Relaxed structures from a DFT study of the etch step (*O)3SiF + Cl2(g) → (*O)2SiClF + *OCl (Cl2 breaking the Si-O back bond) on amorphous SiO2 with 4.1 OH per nm²

They can include metastable forms, forms that only their symmetry keeps from distorting, and reference structures, such as a clean host or a free molecule. Many lattices were held, and may come from another functional. Learned potentials proposed many of the starting structures, and made any amorphous part.

A slab (2 Cl, 1 F, 11 H, 59 O and 29 Si atoms), relaxed in r2SCAN+rVV10 with the first 34 atoms held:
102
Lattice="12.0481 0 0 -0.1842 12.0409 0 0 0 27.5" pbc="T T F"
H 6.495 8.504 6
H 1.397 2.37 6.221
H 5.891 4.253 6.189
H 11.44 11.547 6.235
O 0.269 11.591 6.618
O 0.771 2.226 6.933
O 8.161 3.645 7.092
H 10.633 4.226 7.212
Si 6.606 3.958 7.436
Si 6.571 8.685 7.449
Si 0.771 0.764 7.654
O 7.192 10.182 7.743
H 2.94 4.14 7.884
Si 9.444 3.98 8.027
O 5.941 2.668 8.148
O 7.549 7.546 8.092
O 5.076 8.57 8.086
O 2.237 0.405 8.21
O 6.488 5.182 8.481
O 9.145 0.083 8.704
O 11.695 0.874 8.784
O 9.067 5.368 8.81
O 3.884 10.753 8.875
O 9.703 2.679 8.951
Si 7.654 6.183 8.968
Si 7.948 10.878 9
Si 3.326 0.06 9.347
Si 10.2 1.178 9.301
Si 4.285 9.267 9.312
O 8.806 9.659 9.647
O 2.968 8.441 9.835
O 6.863 11.426 10.101
O 5.329 9.28 10.562
O 2.308 11.819 10.685
Si 2.961 4.275 9.346
O 2.98 5.872 9.486
Si 5.343 2.518 9.645
O 4.48 1.152 9.658
O 4.331 3.715 10.003
O 1.734 3.571 10.168
O 7.313 6.454 10.523
Si 2.867 7.021 10.588
O 6.585 2.66 10.681
O 10.271 1.054 10.907
Si 9.236 9.494 11.207
O 1.452 6.785 11.34
O 10.778 9.869 11.434
O 4.169 7.034 11.569
O 11.701 3.139 11.723
Si 1.272 3.261 11.702
O 8.986 8.001 11.737
Si 7.133 11.519 11.714
O 9.042 3.167 11.875
Si 4.98 8.411 11.922
Si 10.39 2.243 12.004
Si 7.555 2.521 11.962
Si 7.658 7.103 11.955
Si 2.019 0.256 12.144
O 8.324 10.504 12.076
O 7.805 0.946 12.161
O 1.937 1.877 12.239
O 0.335 11.74 12.29
O 6.425 8.014 12.516
O 1.697 4.519 12.655
Si 11.615 10.388 12.705
O 5.903 11.237 12.732
Si 1.221 6.075 12.785
O 3.995 9.246 12.884
O 7.961 5.995 13.075
O 0.552 9.19 13.131
F 4.457 2.185 13.222
O 6.852 3.107 13.311
O 11.743 6.145 13.335
O 2.743 11.588 13.281
O 10.468 1.57 13.47
O 2.057 7.038 13.81
O 10.66 10.912 13.925
Si 3.4 10.275 13.984
Si 5.687 2.4 14.194
Si 1.288 8.384 14.348
Si 5.963 11.427 14.374
Si 10.817 0.382 14.504
O 6.178 0.973 14.734
Si 8.315 6.201 14.656
H 8.191 3.997 14.761
O 9.707 7.033 14.78
Si 11.249 6.567 14.853
O 2.358 9.447 14.924
O 4.595 10.784 14.932
O 7.192 10.644 15.045
O 0.155 0.681 15.274
O 8.565 4.718 15.283
O 0.132 7.827 15.339
H 8.003 11.134 15.261
H 7.119 7.938 15.41
H 0.411 1.587 15.465
O 7.152 6.976 15.457
O 9.526 0.257 15.563
Cl 5.17 3.619 15.693
O 11.436 5.322 15.871
H 10.637 4.789 15.981
Cl 9.142 1.721 16.315

A slab (2 Cl, 1 F, 11 H, 59 O and 29 Si atoms), relaxed in r2SCAN+rVV10 with the first 34 atoms held:
102
Lattice="12.0481 0 0 -0.1842 12.0409 0 0 0 27.5" pbc="T T F"
H 6.495 8.504 6
H 1.397 2.37 6.221
H 5.891 4.253 6.189
H 11.44 11.547 6.235
O 0.269 11.591 6.618
O 0.771 2.226 6.933
O 8.161 3.645 7.092
H 10.633 4.226 7.212
Si 6.606 3.958 7.436
Si 6.571 8.685 7.449
Si 0.771 0.764 7.654
O 7.192 10.182 7.743
H 2.94 4.14 7.884
Si 9.444 3.98 8.027
O 5.941 2.668 8.148
O 7.549 7.546 8.092
O 5.076 8.57 8.086
O 2.237 0.405 8.21
O 6.488 5.182 8.481
O 9.145 0.083 8.704
O 11.695 0.874 8.784
O 9.067 5.368 8.81
O 3.884 10.753 8.875
O 9.703 2.679 8.951
Si 7.654 6.183 8.968
Si 7.948 10.878 9
Si 3.326 0.06 9.347
Si 10.2 1.178 9.301
Si 4.285 9.267 9.312
O 8.806 9.659 9.647
O 2.968 8.441 9.835
O 6.863 11.426 10.101
O 5.329 9.28 10.562
O 2.308 11.819 10.685
Si 2.954 4.274 9.348
O 2.985 5.871 9.489
Si 5.342 2.517 9.643
O 4.482 1.148 9.66
O 4.322 3.707 10.005
O 1.721 3.58 10.173
O 7.332 6.436 10.535
Si 2.869 7.021 10.59
O 6.589 2.655 10.67
O 10.268 1.06 10.908
Si 9.253 9.492 11.202
O 1.455 6.786 11.343
O 10.798 9.866 11.424
O 4.17 7.038 11.572
Si 1.27 3.263 11.711
O 8.997 8.001 11.731
Si 7.149 11.515 11.71
O 11.699 3.126 11.751
O 9.023 3.163 11.894
Si 4.985 8.414 11.921
Si 10.374 2.24 12.019
Si 7.534 2.516 11.97
Si 7.669 7.104 11.964
Si 2.027 0.264 12.145
O 8.349 10.511 12.071
O 7.803 0.943 12.158
O 1.965 1.887 12.235
O 0.343 11.75 12.303
O 6.434 8.028 12.5
O 1.7 4.523 12.66
Si 11.629 10.387 12.7
O 5.929 11.213 12.736
Si 1.234 6.082 12.794
O 4.012 9.254 12.891
O 7.959 6.048 13.142
O 0.577 9.197 13.127
O 6.757 3.078 13.282
O 2.762 11.6 13.274
O 11.763 6.157 13.356
O 10.446 1.549 13.478
F 4.356 2.236 13.756
O 2.083 7.048 13.806
O 10.66 10.893 13.915
Si 3.418 10.291 13.983
Si 1.317 8.395 14.346
Si 5.808 2.356 14.362
Si 6.012 11.368 14.375
Si 10.79 0.358 14.507
Si 8.3 6.413 14.704
O 9.743 7.155 14.737
O 6.344 0.9 14.764
Si 11.255 6.615 14.858
O 2.379 9.465 14.924
O 4.61 10.808 14.934
O 7.198 10.492 15.025
H 7.151 8.287 15.221
O 0.109 0.663 15.308
O 0.172 7.846 15.349
H 8.017 10.958 15.265
O 7.167 7.334 15.383
O 9.483 0.198 15.543
H 0.337 1.572 15.521
O 8.503 5.032 15.541
H 7.729 4.478 15.697
O 11.361 5.375 15.89
Cl 5.673 3.518 16.013
H 10.512 4.946 16.067
Cl 9.164 1.605 16.421

A slab (2 Cl, 1 F, 11 H, 59 O and 29 Si atoms), relaxed in r2SCAN+rVV10 with the first 34 atoms held:
102
Lattice="12.0481 0 0 -0.1842 12.0409 0 0 0 27.5" pbc="T T F"
H 6.495 8.504 6
H 1.397 2.37 6.221
H 5.891 4.253 6.189
H 11.44 11.547 6.236
O 0.269 11.59 6.618
O 0.771 2.226 6.933
O 8.161 3.645 7.092
H 10.634 4.226 7.212
Si 6.606 3.958 7.436
Si 6.571 8.685 7.449
Si 0.771 0.764 7.654
O 7.192 10.182 7.744
H 2.94 4.14 7.884
Si 9.444 3.98 8.027
O 5.941 2.668 8.148
O 7.549 7.546 8.092
O 5.076 8.57 8.086
O 2.237 0.405 8.21
O 6.488 5.182 8.481
O 9.145 0.083 8.704
O 11.695 0.874 8.784
O 9.067 5.368 8.81
O 3.884 10.753 8.875
O 9.703 2.679 8.951
Si 7.654 6.183 8.968
Si 7.948 10.878 9
Si 3.326 0.06 9.346
Si 10.2 1.178 9.301
Si 4.285 9.267 9.312
O 8.806 9.659 9.647
O 2.968 8.441 9.835
O 6.863 11.426 10.101
O 5.329 9.28 10.562
O 2.308 11.819 10.685
Si 2.956 4.272 9.349
O 2.993 5.87 9.487
Si 5.347 2.514 9.644
O 4.483 1.146 9.659
O 4.32 3.7 10.008
O 1.714 3.597 10.177
O 7.325 6.46 10.525
Si 2.878 7.021 10.585
O 6.603 2.649 10.654
O 10.268 1.058 10.907
Si 9.238 9.497 11.206
O 1.461 6.792 11.339
O 10.785 9.875 11.413
O 4.172 7.038 11.575
Si 1.262 3.265 11.712
O 8.994 8.008 11.748
Si 7.138 11.528 11.713
O 11.694 3.123 11.761
O 9.024 3.16 11.903
Si 4.993 8.411 11.924
Si 10.368 2.232 12.025
Si 7.526 2.527 11.976
Si 7.674 7.093 11.966
Si 2.025 0.275 12.139
O 8.335 10.515 12.074
O 7.801 0.952 12.166
O 1.97 1.894 12.223
O 0.337 11.766 12.289
O 6.433 8.002 12.525
O 1.687 4.527 12.669
Si 11.63 10.398 12.674
O 5.908 11.237 12.732
Si 1.228 6.085 12.78
O 4.013 9.247 12.897
O 7.984 5.979 13.075
O 0.597 9.209 13.073
O 6.725 3.114 13.249
O 11.749 6.164 13.334
O 2.75 11.601 13.271
O 10.448 1.525 13.476
F 4.323 2.3 13.678
O 2.056 7.046 13.819
O 10.688 10.879 13.92
Si 3.423 10.3 13.973
Si 5.753 2.44 14.343
Si 1.304 8.419 14.312
Si 5.991 11.435 14.373
Si 10.816 0.354 14.507
O 6.264 0.969 14.743
Si 8.341 6.105 14.664
Si 11.251 6.626 14.831
O 9.701 7.015 14.791
O 2.362 9.481 14.913
O 4.603 10.822 14.932
O 7.195 10.604 15.032
O 0.134 0.816 15.241
O 8.616 4.621 15.244
H 8.022 11.067 15.25
H 6.97 7.747 15.31
O 0.12 7.904 15.301
O 7.145 6.816 15.484
O 9.564 0.158 15.598
H 9.471 4.504 15.676
H 0.494 0.26 15.937
O 11.371 5.386 15.884
Cl 5.566 3.602 15.964
H 0.182 5.003 16.08
Cl 9.096 1.586 16.375
